Relaxed crystal structures

Nb3B2 (P4/mbm), relaxed in PBE:
{"group": "P4/mbm", "cell": {"a": 6.215, "c": 3.301}, "sites": [["Nb", "2a", 0, 0, 0], ["Nb", "4h", 0.1783, 0.6783, 0.5], ["B", "4g", 0.3946, 0.8946, 0]]}

Nb5Si3 (I4/mcm), relaxed in PBE:
{"group": "I4/mcm", "cell": {"a": 6.602, "c": 11.922}, "sites": [["Nb", "4c", 0, 0, 0], ["Nb", "16l", 0.1661, 0.6661, 0.1491], ["Si", "4a", 0, 0, 0.25], ["Si", "8h", 0.3707, 0.8707, 0]]}

ScNb4 (P4/nmm), relaxed in PBE:
{"group": "P4/nmm", "origin": 2, "cell": {"a": 3.334, "c": 17.457}, "sites": [["Sc", "2c", 0.25, 0.25, 0.0698], ["Nb", "2c", 0.75, 0.75, 0.1766], ["Nb", "2c", 0.25, 0.25, 0.2636], ["Nb", "2c", 0.75, 0.75, 0.3585], ["Nb", "2c", 0.25, 0.25, 0.454]]}

YNb9 (P4/nmm), relaxed in PBE:
{"group": "P4/nmm", "origin": 2, "cell": {"a": 3.33, "c": 34.991}, "sites": [["Y", "2c", 0.25, 0.25, 0.0421], ["Nb", "2c", 0.75, 0.75, 0.1034], ["Nb", "2c", 0.25, 0.25, 0.1464], ["Nb", "2c", 0.75, 0.75, 0.1937], ["Nb", "2c", 0.25, 0.25, 0.2416], ["Nb", "2c", 0.75, 0.75, 0.288], ["Nb", "2c", 0.25, 0.25, 0.3353], ["Nb", "2c", 0.75, 0.75, 0.3824], ["Nb", "2c", 0.25, 0.25, 0.4294], ["Nb", "2c", 0.75, 0.75, 0.4764]]}

ScV4 (P4/nmm), no spin, relaxed in PBE:
{"group": "P4/nmm", "origin": 2, "cell": {"a": 3.073, "c": 16.418}, "sites": [["Sc", "2c", 0.25, 0.25, 0.0806], ["V", "2c", 0.75, 0.75, 0.1981], ["V", "2c", 0.25, 0.25, 0.2748], ["V", "2c", 0.75, 0.75, 0.3665], ["V", "2c", 0.25, 0.25, 0.4568]]}

ScNb9 (P4/mmm), relaxed in PBE:
{"group": "P4/mmm", "cell": {"a": 3.331, "c": 16.841}, "sites": [["Sc", "1a", 0, 0, 0], ["Nb", "2h", 0.5, 0.5, 0.1166], ["Nb", "2g", 0, 0, 0.2055], ["Nb", "2h", 0.5, 0.5, 0.3039], ["Nb", "2g", 0, 0, 0.4035], ["Nb", "1d", 0.5, 0.5, 0.5]]}

CaNb4 (P4/nmm), no spin, relaxed in PBE:
{"group": "P4/nmm", "origin": 2, "cell": {"a": 3.385, "c": 18.872}, "sites": [["Ca", "2c", 0.25, 0.25, 0.0851], ["Nb", "2c", 0.75, 0.75, 0.2111], ["Nb", "2c", 0.25, 0.25, 0.284], ["Nb", "2c", 0.75, 0.75, 0.3715], ["Nb", "2c", 0.25, 0.25, 0.459]]}

LaNb4 (P4/nmm), no spin, relaxed in PBE:
{"group": "P4/nmm", "origin": 2, "cell": {"a": 3.36, "c": 18.865}, "sites": [["La", "2c", 0.25, 0.25, 0.0828], ["Nb", "2c", 0.75, 0.75, 0.2039], ["Nb", "2c", 0.25, 0.25, 0.2832], ["Nb", "2c", 0.75, 0.75, 0.37], ["Nb", "2c", 0.25, 0.25, 0.458]]}

LaZrNb8 (P4/nmm), relaxed in PBE:
{"group": "P4/nmm", "origin": 2, "cell": {"a": 3.33, "c": 36.55}, "sites": [["La", "2c", 0.25, 0.25, 0.0421], ["Zr", "2c", 0.75, 0.75, 0.1144], ["Nb", "2c", 0.25, 0.25, 0.1642], ["Nb", "2c", 0.75, 0.75, 0.2069], ["Nb", "2c", 0.25, 0.25, 0.2527], ["Nb", "2c", 0.75, 0.75, 0.298], ["Nb", "2c", 0.25, 0.25, 0.3423], ["Nb", "2c", 0.75, 0.75, 0.3878], ["Nb", "2c", 0.25, 0.25, 0.4326], ["Nb", "2c", 0.75, 0.75, 0.4773]]}

LaTiNb3 (P4/nmm), no spin, relaxed in PBE:
{"group": "P4/nmm", "origin": 2, "cell": {"a": 3.355, "c": 18.816}, "sites": [["La", "2c", 0.25, 0.25, 0.0777], ["Ti", "2c", 0.75, 0.75, 0.2055], ["Nb", "2c", 0.25, 0.25, 0.2847], ["Nb", "2c", 0.75, 0.75, 0.3692], ["Nb", "2c", 0.25, 0.25, 0.4574]]}

LaNb3Mo (P4/nmm), no spin, relaxed in PBE:
{"group": "P4/nmm", "origin": 2, "cell": {"a": 3.322, "c": 18.906}, "sites": [["La", "2c", 0.25, 0.25, 0.0917], ["Mo", "2c", 0.75, 0.75, 0.2033], ["Nb", "2c", 0.25, 0.25, 0.2789], ["Nb", "2c", 0.75, 0.75, 0.3697], ["Nb", "2c", 0.25, 0.25, 0.4571]]}

LaNb3Mo (P4/nmm), no spin, relaxed in PBE:
{"group": "P4/nmm", "origin": 2, "cell": {"a": 3.288, "c": 19.106}, "sites": [["La", "2c", 0.25, 0.25, 0.084], ["Nb", "2c", 0.75, 0.75, 0.2063], ["Mo", "2c", 0.25, 0.25, 0.2843], ["Nb", "2c", 0.75, 0.75, 0.3682], ["Nb", "2c", 0.25, 0.25, 0.4577]]}

LaTiNb8 (P4/nmm), relaxed in PBE:
{"group": "P4/nmm", "origin": 2, "cell": {"a": 3.32, "c": 35.721}, "sites": [["La", "2c", 0.25, 0.25, 0.0425], ["Ti", "2c", 0.75, 0.75, 0.1111], ["Nb", "2c", 0.25, 0.25, 0.154], ["Nb", "2c", 0.75, 0.75, 0.1988], ["Nb", "2c", 0.25, 0.25, 0.2458], ["Nb", "2c", 0.75, 0.75, 0.2919], ["Nb", "2c", 0.25, 0.25, 0.3378], ["Nb", "2c", 0.75, 0.75, 0.3845], ["Nb", "2c", 0.25, 0.25, 0.4306], ["Nb", "2c", 0.75, 0.75, 0.4767]]}
